Relaxed structures from a DFT study of an O vacancy near the interface of amorphous HfO2 on amorphous InGaZnO4

They can include metastable forms and reference structures, such as a clean host or a free molecule. Learned potentials proposed many of the starting structures, and made any amorphous part.

A periodic cell (Ga40Hf80In40O319Zn40), relaxed in HSE06:
519
Lattice="11 11 0 -11 11 0 0 0 26.3517" pbc="T T T"
O 7.883 12.133 0.033
O 6.017 8.464 0.101
O -3.158 12.197 0.059
O -4.982 8.448 0.164
In 1.664 9.389 0.178
In 1.685 20.308 0.26
O 4.278 5.801 0.44
O -5.805 11.094 0.442
O 4.343 16.734 0.423
O 5.154 11.12 0.457
O 3.369 8.35 0.649
Ga 0.818 4.346 0.707
O -7.59 8.286 0.659
Ga 0.782 15.334 0.677
In -1.42 2.123 0.94
O -0.628 5.654 0.873
In -1.4 13.09 0.942
O -0.681 16.589 0.858
Zn -5.765 13.044 1.002
Zn 5.221 13.055 1.012
O 0.185 8.019 1.058
O 0.155 18.963 1.128
O 7.641 9.835 1.505
O -3.324 9.863 1.498
Zn -4.059 7.475 1.608
Zn 6.941 7.492 1.556
O -3.832 5.427 1.683
O -3.838 16.418 1.652
In -6.175 9.578 1.815
In 4.811 9.595 1.809
O 0.714 10.335 1.813
O 0.702 2.818 1.946
In -1.308 9.562 1.882
O -10.281 10.291 1.855
In -9.135 12.035 1.924
In 1.872 12.054 1.944
O 0.658 13.808 1.917
O 1.801 16.352 1.937
In -1.328 20.54 1.889
O 1.8 5.358 1.98
Zn -3.727 11.643 2.115
Zn 7.263 11.629 2.092
Ga -2.021 5.526 2.219
In 3.582 6.638 2.241
O -7.376 13.153 2.183
O 3.619 13.17 2.197
Ga -2.036 16.519 2.237
In 3.62 17.609 2.206
O -2.235 7.485 2.281
O -2.263 18.461 2.301
Ga 0.601 6.777 2.4
O -4.444 13.42 2.434
O 6.598 13.434 2.368
Ga 0.637 17.763 2.462
O -1.773 3.68 2.62
O -1.805 14.667 2.646
O -1.736 11.849 2.663
O 9.248 11.871 2.675
O -5.671 7.759 2.789
O 5.324 7.769 2.756
O -7.806 10.45 2.81
O 3.176 10.454 2.824
Zn 2.956 3.788 2.889
Zn 2.95 14.812 2.882
Zn -4.818 15.237 2.902
Zn 6.211 15.221 2.969
O 1.928 7.831 3.085
O 1.977 18.822 3.094
O 4.49 4.915 3.443
O -5.157 10.835 3.392
O 5.834 10.853 3.394
O 4.493 15.911 3.444
O -0.566 5.948 3.604
Ga -9.369 9.613 3.575
Ga 1.591 9.616 3.569
O -0.561 16.933 3.615
Zn 4.22 11.942 3.717
Zn -6.76 11.951 3.704
In 0.1 3.867 3.777
In 0.077 14.845 3.777
O -0.669 9.292 3.918
Zn -2.862 13.489 3.91
Zn 8.186 13.464 3.873
O -0.713 20.281 3.932
O -9.784 11.593 4.095
O 1.206 11.611 4.092
O -3.349 5.995 4.508
In -1.889 7.603 4.515
O 1.97 15.018 4.55
O -3.35 16.971 4.512
In -1.906 18.595 4.529
O 1.989 4.005 4.569
In -0.814 11.372 4.619
In 10.195 11.356 4.611
In 5.772 7.187 4.723
In -5.228 7.196 4.756
Ga -4.173 10.378 4.85
Ga 6.826 10.379 4.843
O 3.652 6.837 4.923
O 7.267 8.645 4.967
O -3.715 8.65 4.966
O 6.778 14.294 5.016
O 3.659 17.823 4.958
O -4.237 14.269 5.098
O -0.799 2.644 5.175
O -2.834 11.67 5.235
O 8.173 11.662 5.233
O -0.813 13.64 5.191
O -8.936 9.419 5.423
O 2.048 9.425 5.42
O -7.255 12.687 5.406
O 3.734 12.713 5.404
In 3.636 4.83 5.54
In 3.627 15.817 5.543
Ga -3.735 4.832 5.886
Ga -3.748 15.829 5.91
Ga -8.001 8.013 6.142
Ga 2.993 8.018 6.122
In -8.97 11.602 6.091
In 2.017 11.611 6.092
Zn -5.581 13.156 6.121
Zn 5.433 13.168 6.069
O -5.358 5.623 6.307
O 5.63 5.642 6.291
O -5.015 11.075 6.346
O 5.978 11.082 6.334
O -1.075 7.5 6.454
O -0.039 10.746 6.509
O -1.098 18.492 6.475
O -0.029 21.729 6.506
O -6.243 8.463 6.718
O 4.747 8.467 6.705
Zn 0.382 8.798 6.761
Zn 0.377 19.779 6.772
Ga -0.35 3.041 6.927
Ga -0.37 14.042 6.943
Ga -3.257 11.952 7.098
Ga 7.753 11.965 7.084
O 0.089 4.754 7.418
O -2.659 4.898 7.387
O 1.827 7.431 7.398
O 0.067 15.755 7.423
O -2.681 15.878 7.42
O 1.817 18.431 7.404
Ga -6.114 10.128 7.485
Ga 4.88 10.131 7.468
O 1.006 1.91 7.605
O 3.309 4.496 7.569
Ga -1.218 6.083 7.567
O 0.993 12.914 7.613
O 3.292 15.502 7.57
Ga -1.251 17.076 7.593
Zn -5.434 6.965 7.735
Zn 5.56 6.977 7.721
O -7.856 10.692 7.705
O 3.141 10.699 7.698
O 6.488 13.236 7.7
O -1.79 2.162 7.76
O -4.524 13.198 7.768
O -1.804 13.156 7.784
Zn 1.763 5.599 8.077
O -2.527 10.578 8.086
O 8.472 10.593 8.083
Zn 1.74 16.599 8.077
In 10.41 11.385 8.444
In -0.605 11.39 8.466
O -3.807 7.294 8.714
O 7.216 7.267 8.674
O 0.593 9.536 8.848
In -3.178 3.459 8.909
O 0.602 20.519 8.857
O 5.762 10.367 9.044
In -3.192 14.426 8.956
O -5.247 10.374 9.063
Zn 2.055 13.248 9.149
Zn 2.038 2.259 9.164
Ga 2.384 9.968 9.243
Ga 4.223 15.52 9.246
Ga 4.228 4.502 9.252
O 4.549 6.408 9.264
O -0.745 6.651 9.323
In -3.419 9.197 9.299
In 7.606 9.168 9.257
Ga -8.617 9.981 9.252
O 4.525 17.423 9.272
O -0.731 17.628 9.345
Zn 5.541 12.374 9.418
Zn -5.46 12.361 9.479
O 3.96 13.661 9.526
O -7.052 13.654 9.551
Ga -0.092 8.3 10.049
O -7.366 8.884 10.017
O 3.654 8.871 9.98
O -4.877 15.444 10.027
O 6.125 15.474 10.003
O 2.438 5.373 10.125
O 2.41 16.382 10.114
Ga -0.072 19.286 10.069
O -8.835 11.449 10.29
O 2.198 11.443 10.28
O 7.199 12.96 10.276
O 10.097 11.894 10.418
O -3.792 12.93 10.383
In -4.651 6.585 10.547
In 6.381 6.554 10.518
Ga 3.201 7.108 10.526
O -0.92 11.896 10.457
Ga 3.173 18.117 10.544
O -1.977 3.943 10.61
O -1.695 9.001 10.645
O -1.978 14.922 10.643
O -1.69 19.982 10.615
Ga -1.359 5.665 10.772
Ga -1.345 16.645 10.794
O 1.358 2.738 10.962
O 1.417 7.871 11.04
Ga 4.97 9.816 11.026
O 1.378 13.719 10.956
O 6.534 8.733 11.081
O -4.486 8.775 11.133
Ga -6.078 9.815 11.104
O 1.404 18.854 11.102
O -5.939 11.634 11.319
O 5.105 11.638 11.285
In 8.308 11.64 11.35
Zn -10.347 11.579 11.548
In -2.677 11.603 11.464
Zn 0.68 11.588 11.53
In 3.447 12.808 11.529
Ga 1.737 4.393 11.638
O -2.803 6.402 11.622
In -7.599 12.8 11.557
Ga 1.747 15.38 11.612
O -2.793 17.387 11.631
Zn 6.81 14.351 11.677
Zn -4.164 14.29 11.762
O 0.014 5.191 11.903
O -6.432 6.714 11.887
O 4.606 6.69 11.881
O 0.016 16.153 11.933
O 3.551 14.882 12.099
O 3.521 3.857 12.152
In -1.088 3.218 12.443
In -1.085 14.178 12.449
In -2.39 19.419 12.536
In -2.395 8.406 12.569
O 0.444 9.971 12.617
O 0.349 20.94 12.606
O 4.296 9.36 12.706
Ga 4.533 5.146 12.841
O -6.768 9.372 12.781
Ga 1.113 8.292 12.896
O 7.983 13.158 12.886
Ga 4.495 16.184 12.872
O 8.18 10.499 13.039
O -2.966 13.112 13.046
Ga 1.072 19.301 12.975
O -0.17 1.561 13.219
O -2.728 10.471 13.168
O -0.104 12.56 13.232
O -4.753 15.472 13.185
O 6.209 15.491 13.163
O -8.286 12.002 13.349
O 2.799 12.03 13.343
O 2.038 6.643 13.405
O -0.555 7.493 13.352
Zn -5.474 8.195 13.449
Zn 5.563 8.163 13.387
O -0.583 18.442 13.378
O 2.019 17.69 13.509
O 1.213 3.921 13.586
O 1.315 14.954 13.571
Zn -3.233 5.761 13.672
Zn -3.183 16.764 13.691
O -3.766 7.592 13.831
O 7.274 7.596 13.837
Zn 10.28 10.726 13.931
O -1.568 4.602 13.994
Zn 3.388 10.303 14.041
Zn -0.66 10.697 13.953
O -1.556 15.537 14.031
Hf 0.241 5.726 14.111
Hf 0.259 16.692 14.134
Zn -7.692 10.294 14.152
Hf 1.49 2.125 14.435
Hf 1.546 13.166 14.393
Hf 7.517 12.004 14.618
O 4.276 5.427 14.673
O 1.996 8.802 14.66
O 4.263 16.483 14.702
Hf -3.348 11.947 14.832
O 1.869 19.837 14.794
O 5.756 13.265 15.085
Hf 3.06 7.036 15.185
O -5.166 13.264 15.186
O 4.787 8.116 15.262
O -6.279 8.158 15.304
Hf 3.006 18.097 15.293
O 9.044 10.932 15.414
Hf -5.286 15.224 15.416
Hf 5.69 15.243 15.405
O -1.762 10.911 15.53
O -10.247 11.325 15.567
O 0.818 11.291 15.616
O -3.644 5.209 15.656
O 6.154 10.845 15.691
O 8.534 13.396 15.705
O -3.604 16.166 15.698
O 1.652 5.66 15.817
O -4.743 10.847 15.792
O -8.046 13.611 15.83
O 3.012 13.605 15.821
O 0.203 2.815 15.931
O -0.78 6.094 15.915
O 0.279 13.862 15.857
O 1.698 16.579 15.911
O -0.732 17.008 15.944
O 3.493 10.629 15.998
O -7.446 10.665 16.061
O -2.324 13.271 16.124
Hf -1.803 4.331 16.18
Hf -1.774 15.283 16.21
Hf 4.597 12.234 16.459
Hf -6.435 12.282 16.539
Hf -0.911 1.203 16.586
Hf 1.603 9.634 16.555
Hf 5.876 9.03 16.678
Hf -0.623 12.156 16.748
Hf 1.287 20.698 16.71
Hf -5.251 9.083 16.759
O 7.588 8.151 16.868
O -3.476 8.28 16.876
O 2.533 7.789 17.07
O -0.078 8.423 17.163
O 2.404 18.82 17.166
O -0.182 19.256 17.178
O 5.386 15.309 17.35
Hf 1.756 3.356 17.43
Hf 0.626 6.466 17.43
Hf 1.801 14.381 17.372
O -5.607 15.302 17.358
Hf 0.63 17.408 17.487
O -0.124 4.378 17.625
O -0.167 15.238 17.68
O 10.435 10.607 17.847
O -2.701 4.664 17.945
O -5.888 7.413 17.925
O 5.177 7.381 17.888
O 5.785 12.485 18.024
O -2.686 15.545 18.014
Hf -1.977 8.847 18.076
O -5.17 12.465 18.091
Hf -1.964 19.792 18.137
Hf -4.292 6.105 18.212
O -0.946 10.822 18.17
O 0.925 12.803 18.237
Hf -4.266 17.049 18.202
O -1.671 2.044 18.271
O 2.302 10.215 18.297
O -8.768 10.268 18.322
O -7.559 13.277 18.25
O 3.375 13.33 18.309
O 2.102 5.129 18.528
O -5.975 9.928 18.541
O 5.155 9.895 18.46
O 1.001 1.961 18.584
O 7.961 10.443 18.61
O 2.051 16.129 18.591
Hf -7.491 8.506 19.021
Hf 3.675 8.454 18.968
O -3.153 10.238 19.001
O -2.865 7.241 19.14
Hf -5.863 14.233 19.167
Hf 5.153 14.225 19.151
O -2.893 18.178 19.164
Hf -1.201 3.865 19.283
O -0.393 6.145 19.308
O -0.444 17.055 19.344
Hf -1.173 14.965 19.403
O 1.762 7.702 19.567
Hf 9.603 11.515 19.615
Hf 2.531 11.804 19.614
O -5.172 5.285 19.731
Hf 6.288 11.261 19.749
Hf -8.521 11.851 19.665
O -5.16 16.263 19.744
O 1.596 18.754 19.673
Hf -4.797 11.274 19.816
O -0.945 8.855 19.971
O -1.069 19.811 20.018
O 6.793 13.517 20.132
O -4.224 13.578 20.138
Hf -1.473 10.955 20.197
Hf 1.378 5.727 20.346
O 4.51 12.266 20.337
O -1.181 13.061 20.299
O -6.537 12.313 20.398
Hf 1.373 16.792 20.423
O -2.392 4.867 20.521
O 3.052 9.889 20.544
O 4.3 7.582 20.644
O -8.112 9.921 20.61
O 0.63 11.102 20.59
O -10.574 11.177 20.581
O -2.398 15.851 20.639
O -1.368 2.284 20.728
O 0.399 4.043 20.712
O -6.832 7.568 20.654
O 4.134 14.848 20.799
O -6.9 14.87 20.809
O 0.388 15.04 20.782
Hf -1.751 6.807 20.886
Hf 1.008 9.048 20.876
O 8.08 11.234 20.939
Hf -1.785 17.81 20.944
Hf 0.735 20.134 21.039
O -3.179 11.413 21.189
O 2.225 13.025 21.285
O -5.172 9.891 21.446
O 5.968 9.958 21.408
O -8.822 13.011 21.369
Hf 4.611 5.748 21.647
Hf 4.632 16.734 21.646
Hf -3.491 3.578 21.685
O 0.186 7.124 21.694
Hf -3.642 14.617 21.725
Hf 0.349 13.178 21.766
O 0.136 18.017 21.761
Hf 0.295 2.262 21.891
O -3.095 7.941 21.897
O 7.826 7.881 21.867
O 2.505 5.972 21.972
O 2.505 16.941 22.039
O -4.501 5.236 22.291
Hf -6.948 9.218 22.278
Hf 4.198 9.257 22.266
O -1.221 9.982 22.291
Hf 4.098 13.348 22.304
Hf -6.984 13.353 22.338
O -4.559 16.28 22.344
Hf 7.883 9.832 22.398
O 2.1 8.724 22.548
Hf -3.404 9.858 22.519
O 1.994 19.701 22.609
O -0.967 20.558 22.573
O -2.04 5.731 22.821
O -7.059 11.229 22.843
O 4.025 11.254 22.821
O 6.136 13.461 22.837
O -4.934 13.477 22.883
O -2.095 16.761 22.926
O -2.288 13.864 23.028
O -5.974 7.396 23.068
O 5.035 7.45 23.105
O -2.291 2.937 23.183
O 4.065 4.31 23.235
O 4.127 15.303 23.219
O 0.548 0.845 23.445
Hf 1.496 7.011 23.442
O 0.579 11.814 23.375
O 0.374 14.347 23.439
O 0.376 3.428 23.515
Hf 1.471 17.982 23.504
Hf -3.77 6.743 23.551
Hf -3.812 17.806 23.614
O 8.504 11.17 23.997
O 7.194 8.859 24.099
O -2.593 11.155 24.098
O -3.892 8.77 24.183
O 3.198 13.127 24.243
Hf -1.302 15.377 24.191
Hf -1.358 4.476 24.315
Hf -0.685 10.459 24.27
O -7.812 13.107 24.293
Hf 10.367 10.429 24.391
O -7.086 9.275 24.493
O 3.917 9.326 24.498
O -4.936 11.333 24.523
Hf -3.708 13.01 24.51
Hf 7.311 13.034 24.537
O 0.066 6.067 24.565
O 6.096 11.373 24.568
O 0.027 17.007 24.596
O 2.901 6.407 24.681
O 2.92 17.378 24.715
O 0.537 8.689 24.769
O -5.128 5.903 24.888
O 5.8 5.899 24.901
Hf -6.934 11.25 24.872
Hf 4.101 11.288 24.869
O 0.582 19.617 24.895
Hf 1.152 2.094 24.996
Hf 1.157 13.054 24.951
Hf 3.962 4.415 25.208
O -2.523 6.38 25.217
Hf 3.927 15.389 25.183
Hf -6.43 7.456 25.331
O -2.882 14.737 25.294
O -2.655 17.554 25.343
Hf 4.509 7.484 25.357
O -2.875 3.704 25.467
O 5.475 14.113 25.741
Hf -0.887 7.326 25.824
O -1.755 9.259 25.803
Hf -3.771 10.093 25.828
Hf 7.251 10.086 25.796
O -0.262 11.758 25.803
O -5.506 14.125 25.757
O -0.219 0.816 25.913
O -0.348 3.366 25.912
O 9.283 9.295 25.884
O -0.364 14.309 25.867
O 2.16 14.711 25.94
Hf -0.91 18.275 25.875
O 2.197 3.728 25.978
O -8.653 11.369 26.119
O 2.334 11.434 26.083
Zn -4.157 15.874 26.194
Zn -4.253 4.817 26.258
